Computed properties of Li2Ag2Sn2Sb3As (Fmm2)

Li2Ag2Sn2Sb3As was derived from LiTlSnP2 (P-4m2; itself a randomly generated crystal) by replacing P by Sb, then replacing Tl by Ag, then replacing 25% of the Sb by As in an ordered pattern.

Structure relaxed by PBE in the program VASP. Also run on that structure: r2SCAN (VASP). Relaxed separately: the machine-learned potential PET-OMat-S.

Computing times, on virtual CPUs of a shared server
Method | k-points | One run
PBE (VASP) | 5×5×5 | 3.1 min on 2 CPUs
r2SCAN (VASP) | 5×5×5 | 4.5 min on 2 CPUs
PET-OMat-S | n/a | under 1 s on 1 CPU
One run is the wall time to compute the 10-atom cell from scratch, at fixed geometry with those k-points, plus any analysis of its bands, orbitals and charges, which differs between methods.

The density of states is a broadened average over interpolated bands, and can be 20% or more from the value at the Fermi level itself.

The crystal is orthorhombic (Fmm2). Its primitive cell in extended XYZ format, in Å:
10
Lattice="-4.7094 4.6286 0 -4.7094 -4.6286 0 4.7094 0 6.241" pbc="T T T"
Li 0 0.067 3.154
Li -4.709 -0.067 3.154
As 0 2.314 4.713
Sb 0 -2.314 4.902
Sb -7.064 0 1.387
Sb -2.355 0 1.387
Sn -2.405 -2.314 3.177
Sn -2.305 2.314 3.177
Ag 0 4.484 6.198
Ag 0 0.145 6.198

Method | Formation energy (eV/atom) | Volume per atom (Å³) | Bulk modulus (GPa) | Density of states within 0.4 eV of E_F (states/eV per atom)
PBE | −0.163 | 27.21 | n/a | 0.22
PET-OMat-S | −0.160 | 27.17 | 40 | n/a
r2SCAN | n/a | n/a | n/a | 0.17

It has no band gap in PBE.

At 0 K, PET-OMat-S finds no imaginary vibration in a supercell of 80 atoms. Its PBE energy of mixing from LiAgSnSb2 and LiAgSnAs2 in the P-4m2 structure is +4 meV/atom.